Relaxed structures from a DFT study of Ti(CH3CH(CH3)O)3(NH3) adsorbed on N/Ti-terminated TiN(100)

They can include metastable forms and reference structures, such as a clean host or a free molecule. Learned potentials proposed many of the starting structures, and made any amorphous part.

A slab (C9H24N61O3Ti61), relaxed in rev-vdW-DF2 with the first 60 atoms held:
158
Lattice="12.3329 0 0 -5.8037 10.882 0 0 0 25" pbc="T T F"
N 0.01 0 6
Ti 7.627 0.363 6
N 2.912 0.726 6
Ti 10.529 1.088 6
N 5.814 1.451 6
Ti 1.098 1.814 6
N 8.716 2.176 6
Ti 4 2.539 6
N -0.715 2.902 6
Ti 6.902 3.265 6
N 2.186 3.627 6
Ti 9.804 3.99 6
N 5.088 4.353 6
Ti 0.373 4.715 6
N 7.99 5.078 6
Ti 3.275 5.441 6
N -1.441 5.804 6
Ti 6.177 6.167 6
N 1.461 6.529 6
Ti -3.255 6.892 6
N 4.363 7.255 6
Ti -0.353 7.617 6
N 7.265 7.98 6
Ti 2.549 8.343 6
N -2.166 8.706 6
Ti 5.451 9.068 6
N 0.736 9.431 6
Ti -3.98 9.794 6
N 3.637 10.156 6
Ti -1.078 10.519 6
Ti 0.01 0 8.115
N 7.627 0.363 8.115
Ti 2.912 0.726 8.115
N 10.529 1.088 8.115
Ti 5.814 1.451 8.115
N 1.098 1.814 8.115
Ti 8.716 2.176 8.115
N 4 2.539 8.115
Ti -0.715 2.902 8.115
N 6.902 3.265 8.115
Ti 2.186 3.627 8.115
N 9.804 3.99 8.115
Ti 5.088 4.353 8.115
N 0.373 4.715 8.115
Ti 7.99 5.078 8.115
N 3.275 5.441 8.115
Ti -1.441 5.804 8.115
N 6.177 6.167 8.115
Ti 1.461 6.529 8.115
N -3.255 6.892 8.115
Ti 4.363 7.255 8.115
N -0.353 7.617 8.115
Ti 7.265 7.98 8.115
N 2.549 8.343 8.115
Ti -2.166 8.706 8.115
N 5.451 9.068 8.115
Ti 0.736 9.431 8.115
N -3.98 9.794 8.115
Ti 3.637 10.156 8.115
N -1.078 10.519 8.115
N 0.011 -0.001 10.239
Ti 7.622 0.365 10.215
N 2.915 0.724 10.247
Ti 10.534 1.087 10.219
N 5.814 1.458 10.246
Ti 1.104 1.81 10.22
N 8.711 2.179 10.24
Ti 4.013 2.566 10.235
N -0.718 2.903 10.239
Ti 6.891 3.293 10.226
N 2.188 3.627 10.239
Ti 9.786 4.001 10.229
Ti 0.376 4.712 10.219
Ti 3.293 5.43 10.224
N -1.445 5.807 10.24
N 1.462 6.528 10.243
Ti -3.285 6.888 10.226
N 4.368 7.252 10.247
Ti -0.357 7.621 10.215
Ti 2.541 8.348 10.217
N -2.172 8.703 10.246
Ti 5.469 9.057 10.224
N 0.73 9.434 10.242
Ti -3.998 9.77 10.235
N 3.639 10.156 10.243
Ti -1.078 10.519 10.215
N 5.092 4.359 10.264
N 7.992 5.077 10.259
N 7.261 7.974 10.264
Ti 6.196 6.154 10.393
Ti -0.001 0.011 12.233
Ti 2.913 0.725 12.229
Ti 5.821 1.433 12.233
Ti 8.715 2.161 12.228
Ti -0.712 2.9 12.225
Ti 2.171 3.632 12.233
Ti -1.427 5.811 12.228
Ti 1.44 6.527 12.229
Ti 4.296 7.295 12.236
Ti -2.148 8.708 12.233
Ti 0.735 9.431 12.239
Ti 3.629 10.177 12.229
N 7.624 0.362 12.394
N 10.528 1.091 12.397
N 1.097 1.814 12.394
N 3.988 2.516 12.386
N 6.905 3.235 12.356
N 9.832 3.973 12.356
Ti 5.053 4.305 12.396
N 0.37 4.715 12.397
Ti 8.046 5.045 12.391
N 3.247 5.453 12.377
N 6.167 6.172 12.436
N -3.228 6.903 12.356
N -0.354 7.621 12.394
Ti 7.289 8.034 12.396
N 2.54 8.348 12.404
N 5.428 9.087 12.376
N -3.966 9.816 12.386
N -1.077 10.518 12.39
Ti 6.27 6.111 14.368
O 5.111 4.503 14.532
O 7.951 5.102 14.479
O 7.138 7.891 14.532
H -4.931 10.609 14.648
H 9.454 2.764 14.705
H 2.867 2.957 14.652
H -1.604 4.899 14.697
H 3.539 6.759 14.869
H 4.377 8.195 14.88
N 4.416 7.208 15.168
H 5.211 2.602 15.3
H -3.489 8.733 15.305
H -2.292 6.383 15.435
H 7.83 2.665 15.461
C 8.833 3.108 15.55
C 4.746 3.582 15.547
C -2.203 5.291 15.538
C -4.573 8.663 15.547
C 3.23 3.396 15.594
C 8.752 4.634 15.558
C -5.148 10.077 15.587
H 6.094 10.05 15.74
H 2.725 4.361 15.759
H 4.415 7.2 16.197
H 2.947 2.709 16.407
H -4.695 10.659 16.405
H 9.302 2.74 16.476
H 8.252 4.936 16.503
H -1.653 5.067 16.466
C 5.275 4.042 16.904
H 6.362 4.198 16.874
H 8.006 6.955 16.881
C 7.612 7.981 16.907
H 4.789 4.984 17.21
H 6.551 7.947 17.209
H 5.064 3.292 17.681
H -4.172 8.534 17.684

A slab (C9H24N61O3Ti61), relaxed in rev-vdW-DF2 with the first 60 atoms held:
158
Lattice="12.3329 0 0 -5.8037 10.882 0 0 0 25" pbc="T T F"
N 0.01 0 6
Ti 7.627 0.363 6
N 2.912 0.726 6
Ti 10.529 1.088 6
N 5.814 1.451 6
Ti 1.098 1.814 6
N 8.716 2.176 6
Ti 4 2.539 6
N -0.715 2.902 6
Ti 6.902 3.265 6
N 2.186 3.627 6
Ti 9.804 3.99 6
N 5.088 4.353 6
Ti 0.373 4.715 6
N 7.99 5.078 6
Ti 3.275 5.441 6
N -1.441 5.804 6
Ti 6.177 6.167 6
N 1.461 6.529 6
Ti -3.255 6.892 6
N 4.363 7.255 6
Ti -0.353 7.617 6
N 7.265 7.98 6
Ti 2.549 8.343 6
N -2.166 8.706 6
Ti 5.451 9.068 6
N 0.736 9.431 6
Ti -3.98 9.794 6
N 3.637 10.156 6
Ti -1.078 10.519 6
Ti 0.01 0 8.115
N 7.627 0.363 8.115
Ti 2.912 0.726 8.115
N 10.529 1.088 8.115
Ti 5.814 1.451 8.115
N 1.098 1.814 8.115
Ti 8.716 2.176 8.115
N 4 2.539 8.115
Ti -0.715 2.902 8.115
N 6.902 3.265 8.115
Ti 2.186 3.627 8.115
N 9.804 3.99 8.115
Ti 5.088 4.353 8.115
N 0.373 4.715 8.115
Ti 7.99 5.078 8.115
N 3.275 5.441 8.115
Ti -1.441 5.804 8.115
N 6.177 6.167 8.115
Ti 1.461 6.529 8.115
N -3.255 6.892 8.115
Ti 4.363 7.255 8.115
N -0.353 7.617 8.115
Ti 7.265 7.98 8.115
N 2.549 8.343 8.115
Ti -2.166 8.706 8.115
N 5.451 9.068 8.115
Ti 0.736 9.431 8.115
N -3.98 9.794 8.115
Ti 3.637 10.156 8.115
N -1.078 10.519 8.115
N 0.011 0 10.241
Ti 7.621 0.363 10.214
N 2.914 0.724 10.245
Ti 10.533 1.086 10.216
N 5.814 1.458 10.244
Ti 1.104 1.814 10.222
N 8.71 2.179 10.244
Ti 4.013 2.566 10.236
N -0.718 2.903 10.239
Ti 6.892 3.294 10.228
N 2.188 3.627 10.235
Ti 9.787 4.001 10.227
Ti 0.378 4.711 10.218
Ti 3.294 5.428 10.225
N -1.444 5.807 10.241
N 1.462 6.528 10.243
Ti -3.287 6.889 10.225
Ti -0.359 7.624 10.217
Ti 2.542 8.348 10.216
N -2.173 8.703 10.24
Ti 5.469 9.056 10.222
N 0.73 9.434 10.242
Ti -3.996 9.769 10.234
N 3.639 10.156 10.244
Ti -1.079 10.519 10.22
N 5.093 4.359 10.266
N 7.993 5.077 10.262
N 4.367 7.251 10.25
N 7.26 7.974 10.264
Ti 6.195 6.156 10.394
Ti -0.002 0.012 12.234
Ti 2.91 0.726 12.224
Ti 5.822 1.435 12.233
Ti 8.716 2.157 12.227
Ti -0.713 2.899 12.227
Ti 2.172 3.634 12.235
Ti -1.424 5.811 12.224
Ti 1.44 6.529 12.229
Ti 4.293 7.296 12.24
Ti -2.151 8.705 12.233
Ti 0.735 9.431 12.238
Ti 3.629 10.176 12.231
N -3.228 6.901 12.349
N 7.625 0.362 12.395
N 10.528 1.091 12.396
N 1.095 1.814 12.394
N 3.986 2.516 12.379
N 6.909 3.237 12.367
N 9.829 3.973 12.361
Ti 5.054 4.3 12.396
N 0.37 4.716 12.398
Ti 8.053 5.049 12.394
N 3.248 5.453 12.37
N 6.166 6.171 12.431
N -0.354 7.62 12.395
Ti 7.293 8.036 12.4
N 2.538 8.349 12.406
N 5.428 9.089 12.379
N -3.97 9.82 12.379
N -1.079 10.52 12.395
Ti 6.244 6.114 14.364
O 5.099 4.503 14.542
O 7.961 5.153 14.497
O 7.147 7.885 14.51
H 2.628 3.083 14.614
H -1.946 4.065 14.717
H -2.71 9.206 14.739
H 4.731 1.828 14.902
H -4.785 10.554 14.884
H 4.561 8.239 14.978
H 2.511 4.813 15.084
H 3.572 6.916 15.069
H -2.712 7.48 15.235
H 8.085 3.26 15.294
N 4.508 7.267 15.311
C 2.895 3.828 15.386
C 8.399 4.297 15.547
C -3.05 8.489 15.508
C 4.411 3.848 15.601
C 7.759 8.529 15.62
C 9.919 4.34 15.671
C 4.953 2.433 15.796
C -5.091 9.959 15.761
H 6.143 9.986 15.832
H -2.082 5.353 15.949
H 6.041 2.443 15.951
H 2.382 3.522 16.312
H 4.556 7.301 16.34
H 10.26 3.636 16.447
H 4.6 4.425 16.535
H 7.472 7.965 16.536
H -2.578 8.783 16.459
H 4.477 1.949 16.664
H -4.674 10.439 16.66
H 6.648 4.71 16.794
C 7.747 4.713 16.865
H 8.086 5.722 17.149
H 8.022 4.02 17.675

A slab (C9H24N61O3Ti61), relaxed in rev-vdW-DF2 with the first 60 atoms held:
158
Lattice="12.3329 0 0 -5.8037 10.882 0 0 0 25" pbc="T T F"
N 0.01 0 6
Ti 7.627 0.363 6
N 2.912 0.726 6
Ti 10.529 1.088 6
N 5.814 1.451 6
Ti 1.098 1.814 6
N 8.716 2.176 6
Ti 4 2.539 6
N -0.715 2.902 6
Ti 6.902 3.265 6
N 2.186 3.627 6
Ti 9.804 3.99 6
N 5.088 4.353 6
Ti 0.373 4.715 6
N 7.99 5.078 6
Ti 3.275 5.441 6
N -1.441 5.804 6
Ti 6.177 6.167 6
N 1.461 6.529 6
Ti -3.255 6.892 6
N 4.363 7.255 6
Ti -0.353 7.617 6
N 7.265 7.98 6
Ti 2.549 8.343 6
N -2.166 8.706 6
Ti 5.451 9.068 6
N 0.736 9.431 6
Ti -3.98 9.794 6
N 3.637 10.156 6
Ti -1.078 10.519 6
Ti 0.01 0 8.115
N 7.627 0.363 8.115
Ti 2.912 0.726 8.115
N 10.529 1.088 8.115
Ti 5.814 1.451 8.115
N 1.098 1.814 8.115
Ti 8.716 2.176 8.115
N 4 2.539 8.115
Ti -0.715 2.902 8.115
N 6.902 3.265 8.115
Ti 2.186 3.627 8.115
N 9.804 3.99 8.115
Ti 5.088 4.353 8.115
N 0.373 4.715 8.115
Ti 7.99 5.078 8.115
N 3.275 5.441 8.115
Ti -1.441 5.804 8.115
N 6.177 6.167 8.115
Ti 1.461 6.529 8.115
N -3.255 6.892 8.115
Ti 4.363 7.255 8.115
N -0.353 7.617 8.115
Ti 7.265 7.98 8.115
N 2.549 8.343 8.115
Ti -2.166 8.706 8.115
N 5.451 9.068 8.115
Ti 0.736 9.431 8.115
N -3.98 9.794 8.115
Ti 3.637 10.156 8.115
N -1.078 10.519 8.115
N 0.006 0.003 10.241
N 2.912 0.724 10.244
Ti 10.499 1.084 10.226
N 5.818 1.448 10.245
Ti 1.093 1.82 10.217
Ti 3.992 2.544 10.217
N -0.722 2.899 10.24
Ti 6.92 3.252 10.225
N 2.18 3.631 10.243
Ti 9.789 3.966 10.236
N 5.089 4.353 10.242
Ti 0.37 4.715 10.22
N 7.991 5.077 10.242
Ti 3.267 5.441 10.214
N -1.439 5.803 10.248
Ti 6.18 6.165 10.216
N 1.461 6.536 10.244
Ti -3.251 6.888 10.217
N 4.358 7.257 10.243
Ti -0.339 7.643 10.233
N 7.262 7.981 10.239
Ti 2.54 8.372 10.227
N -2.165 8.705 10.241
Ti 5.433 9.079 10.226
Ti -3.977 9.79 10.214
Ti -1.059 10.509 10.222
N 8.713 2.172 10.263
N 0.739 9.438 10.261
N 3.641 10.155 10.263
Ti 7.649 0.354 10.388
Ti 0.025 0.006 12.225
Ti 2.891 0.721 12.231
Ti 5.745 1.489 12.235
Ti -0.699 2.902 12.235
Ti 2.185 3.628 12.239
Ti 5.079 4.374 12.229
Ti 7.978 5.091 12.235
Ti -1.443 5.807 12.23
Ti 1.466 6.515 12.232
Ti 4.362 7.237 12.226
Ti 7.267 7.978 12.227
Ti -2.183 8.709 12.233
N 10.556 1.095 12.349
N 7.616 0.371 12.427
N 1.097 1.815 12.394
Ti 8.748 2.23 12.398
N 3.99 2.544 12.406
N 6.878 3.284 12.385
N 9.815 4.017 12.381
N 0.373 4.717 12.394
N 3.271 5.44 12.395
N 6.174 6.169 12.395
N -3.258 6.894 12.393
N -0.366 7.601 12.384
N 2.555 8.318 12.367
N 5.476 9.053 12.36
Ti 0.712 9.386 12.376
N -3.983 9.793 12.395
Ti 3.696 10.126 12.402
N -1.107 10.528 12.373
Ti 7.675 0.31 14.36
O 8.621 2.062 14.505
O 3.579 10.212 14.507
O 0.712 9.606 14.554
H -1.171 3.275 14.734
H -1.031 8.542 14.712
H 5.839 8.776 14.741
H 6.192 2.589 14.784
H 5.001 1.44 14.909
H 9.129 4.697 14.916
H 0.923 7.016 14.97
H 11.088 1.536 15.185
N 5.977 1.65 15.154
H 3.448 8.326 15.322
C -0.178 8.841 15.358
C 10.797 2.552 15.486
C 9.279 2.656 15.619
C 3.905 9.309 15.563
C 5.416 9.15 15.683
C 8.827 4.105 15.795
C 0.5 7.559 15.83
H 7.734 4.176 15.904
H 5.884 10.121 15.915
H 6.012 1.714 16.18
H -1.349 10.494 16.153
H -0.229 6.896 16.323
H -1.042 2.803 16.439
H 8.979 2.086 16.527
H 1.315 7.774 16.538
H 5.663 8.443 16.49
C -0.747 9.65 16.52
H 9.292 4.552 16.687
H 2.231 9.994 16.793
C 3.318 9.828 16.876
H -1.407 9.016 17.131
H 0.052 10.034 17.176
H 3.805 10.775 17.16
H 3.473 9.104 17.691

A slab (C9H24N61O3Ti61), relaxed in rev-vdW-DF2 with the first 60 atoms held:
158
Lattice="12.3329 0 0 -5.8037 10.882 0 0 0 25" pbc="T T F"
N 0.01 0 6
Ti 7.627 0.363 6
N 2.912 0.726 6
Ti 10.529 1.088 6
N 5.814 1.451 6
Ti 1.098 1.814 6
N 8.716 2.176 6
Ti 4 2.539 6
N -0.715 2.902 6
Ti 6.902 3.265 6
N 2.186 3.627 6
Ti 9.804 3.99 6
N 5.088 4.353 6
Ti 0.373 4.715 6
N 7.99 5.078 6
Ti 3.275 5.441 6
N -1.441 5.804 6
Ti 6.177 6.167 6
N 1.461 6.529 6
Ti -3.255 6.892 6
N 4.363 7.255 6
Ti -0.353 7.617 6
N 7.265 7.98 6
Ti 2.549 8.343 6
N -2.166 8.706 6
Ti 5.451 9.068 6
N 0.736 9.431 6
Ti -3.98 9.794 6
N 3.637 10.156 6
Ti -1.078 10.519 6
Ti 0.01 0 8.115
N 7.627 0.363 8.115
Ti 2.912 0.726 8.115
N 10.529 1.088 8.115
Ti 5.814 1.451 8.115
N 1.098 1.814 8.115
Ti 8.716 2.176 8.115
N 4 2.539 8.115
Ti -0.715 2.902 8.115
N 6.902 3.265 8.115
Ti 2.186 3.627 8.115
N 9.804 3.99 8.115
Ti 5.088 4.353 8.115
N 0.373 4.715 8.115
Ti 7.99 5.078 8.115
N 3.275 5.441 8.115
Ti -1.441 5.804 8.115
N 6.177 6.167 8.115
Ti 1.461 6.529 8.115
N -3.255 6.892 8.115
Ti 4.363 7.255 8.115
N -0.353 7.617 8.115
Ti 7.265 7.98 8.115
N 2.549 8.343 8.115
Ti -2.166 8.706 8.115
N 5.451 9.068 8.115
Ti 0.736 9.431 8.115
N -3.98 9.794 8.115
Ti 3.637 10.156 8.115
N -1.078 10.519 8.115
N 0.009 0.002 10.243
N 2.915 0.725 10.242
Ti 10.514 1.073 10.228
Ti 1.096 1.818 10.215
N 8.708 2.167 10.243
Ti 4.018 2.53 10.235
N -0.718 2.9 10.242
Ti 6.894 3.247 10.222
N 2.19 3.627 10.244
Ti 9.804 3.991 10.217
N 5.09 4.353 10.243
Ti 0.37 4.717 10.213
N 7.99 5.077 10.243
Ti 3.276 5.44 10.216
N -1.435 5.811 10.245
Ti 6.181 6.168 10.216
N 1.465 6.534 10.244
Ti -3.248 6.893 10.216
N 4.36 7.257 10.241
Ti -0.343 7.639 10.233
N 7.263 7.982 10.243
Ti 2.545 8.371 10.224
N -2.164 8.712 10.237
Ti 5.432 9.08 10.238
Ti -3.979 9.792 10.221
Ti -1.052 10.527 10.227
N 5.816 1.45 10.262
N 0.735 9.43 10.258
N 3.635 10.157 10.264
Ti 7.617 0.34 10.385
Ti 0.022 0.011 12.235
Ti 2.896 0.723 12.228
Ti 8.749 2.243 12.232
Ti -0.692 2.912 12.23
Ti 2.192 3.629 12.235
Ti 5.092 4.369 12.233
Ti 7.987 5.102 12.232
Ti -1.44 5.8 12.231
Ti 1.467 6.51 12.23
Ti 4.364 7.237 12.23
Ti 7.266 7.984 12.23
Ti -2.182 8.707 12.233
N -1.107 10.519 12.349
N 7.633 0.373 12.434
N 10.546 1.11 12.386
Ti 5.758 1.477 12.379
N 1.1 1.819 12.395
N 3.985 2.553 12.389
N 6.91 3.292 12.371
N 9.809 4 12.408
N 0.377 4.714 12.391
N 3.276 5.44 12.394
N 6.18 6.17 12.397
N -3.255 6.896 12.391
N -0.365 7.585 12.367
N 2.555 8.313 12.352
N 5.473 9.057 12.382
Ti 0.704 9.381 12.392
N -3.982 9.796 12.398
Ti 3.691 10.116 12.395
Ti 7.548 0.279 14.365
O 0.721 9.489 14.475
O 3.506 10.237 14.513
O 5.987 1.472 14.551
H -1.661 8.03 14.566
H 9.825 1.824 14.709
H 4.99 3.243 14.814
H 4.807 7.772 14.783
H 6.205 9.829 14.795
H 3.381 1.325 14.924
H 8.643 2.979 14.879
N 8.889 2.005 15.103
H -1.774 9.67 15.297
C 5.242 2.332 15.399
H 0.562 7.683 15.431
H 3.127 7.804 15.405
C -1.36 8.659 15.42
C 0.163 8.716 15.529
C 4.152 8.155 15.586
C 4.206 9.682 15.619
H 11.489 0.411 15.683
C 5.646 10.193 15.673
C 3.931 1.671 15.813
H 8.979 1.958 16.126
H 3.288 2.388 16.349
H 6.914 3.386 16.323
H -1.8 8.201 16.32
H 4.115 0.806 16.468
H 4.516 7.729 16.535
H 3.692 10.022 16.547
C 6.053 2.769 16.617
H 6.155 9.823 16.577
C 0.6 9.286 16.876
H 1.698 9.314 16.953
H 0.205 10.307 17.003
H 6.413 1.892 17.182
H 5.429 3.373 17.294
H 0.221 8.671 17.706
